Relaxed structures: Cu3Sn with Pt on 3 of 30 Cu sites and Zn on 3 of 10 Sn sites

The cell and atoms relaxed within their starting symmetry. The learned potential PET-MAD chose the sites of any additives.

The crystal (Cu27Pt3Sn7Zn3), relaxed in r2SCAN:
{"group": "Pm", "cell": {"a": 5.39, "b": 4.303, "c": 23.779, "beta": 96.5}, "sites": [["Cu", "1a", 0.0228, 0, 0.0543], ["Cu", "1a", 0.0401, 0, 0.5642], ["Cu", "1a", 0.1287, 0, 0.2584], ["Cu", "1a", 0.2231, 0, 0.9631], ["Cu", "1a", 0.2317, 0, 0.4669], ["Cu", "1a", 0.3158, 0, 0.6569], ["Cu", "1a", 0.3382, 0, 0.1668], ["Cu", "1a", 0.4241, 0, 0.8712], ["Cu", "1a", 0.4328, 0, 0.3703], ["Cu", "1a", 0.519, 0, 0.5642], ["Cu", "1a", 0.6516, 0, 0.7775], ["Cu", "1a", 0.7338, 0, 0.9618], ["Cu", "1a", 0.8293, 0, 0.1661], ["Cu", "1a", 0.9364, 0, 0.371], ["Cu", "1b", 0.0739, 0.5, 0.6235], ["Cu", "1b", 0.1661, 0.5, 0.8405], ["Cu", "1b", 0.2531, 0.5, 0.0257], ["Cu", "1b", 0.3632, 0.5, 0.2294], ["Cu", "1b", 0.4553, 0.5, 0.4347], ["Cu", "1b", 0.5686, 0.5, 0.1362], ["Cu", "1b", 0.6726, 0.5, 0.3435], ["Cu", "1b", 0.7678, 0.5, 0.5352], ["Cu", "1b", 0.7682, 0.5, 0.0261], ["Cu", "1b", 0.8662, 0.5, 0.7444], ["Cu", "1b", 0.8664, 0.5, 0.2295], ["Cu", "1b", 0.9702, 0.5, 0.9356], ["Cu", "1b", 0.9785, 0.5, 0.4367], ["Pt", "1a", 0.1429, 0, 0.7706], ["Pt", "1b", 0.5712, 0.5, 0.6327], ["Pt", "1b", 0.6697, 0.5, 0.842], ["Sn", "1a", 0.529, 0, 0.0637], ["Sn", "1a", 0.6345, 0, 0.2689], ["Sn", "1a", 0.7313, 0, 0.4684], ["Sn", "1a", 0.8415, 0, 0.6682], ["Sn", "1b", 0.0654, 0.5, 0.1287], ["Sn", "1b", 0.1658, 0.5, 0.3323], ["Sn", "1b", 0.3756, 0.5, 0.7349], ["Zn", "1a", 0.9422, 0, 0.8701], ["Zn", "1b", 0.2729, 0.5, 0.5314], ["Zn", "1b", 0.4605, 0.5, 0.9345]]}
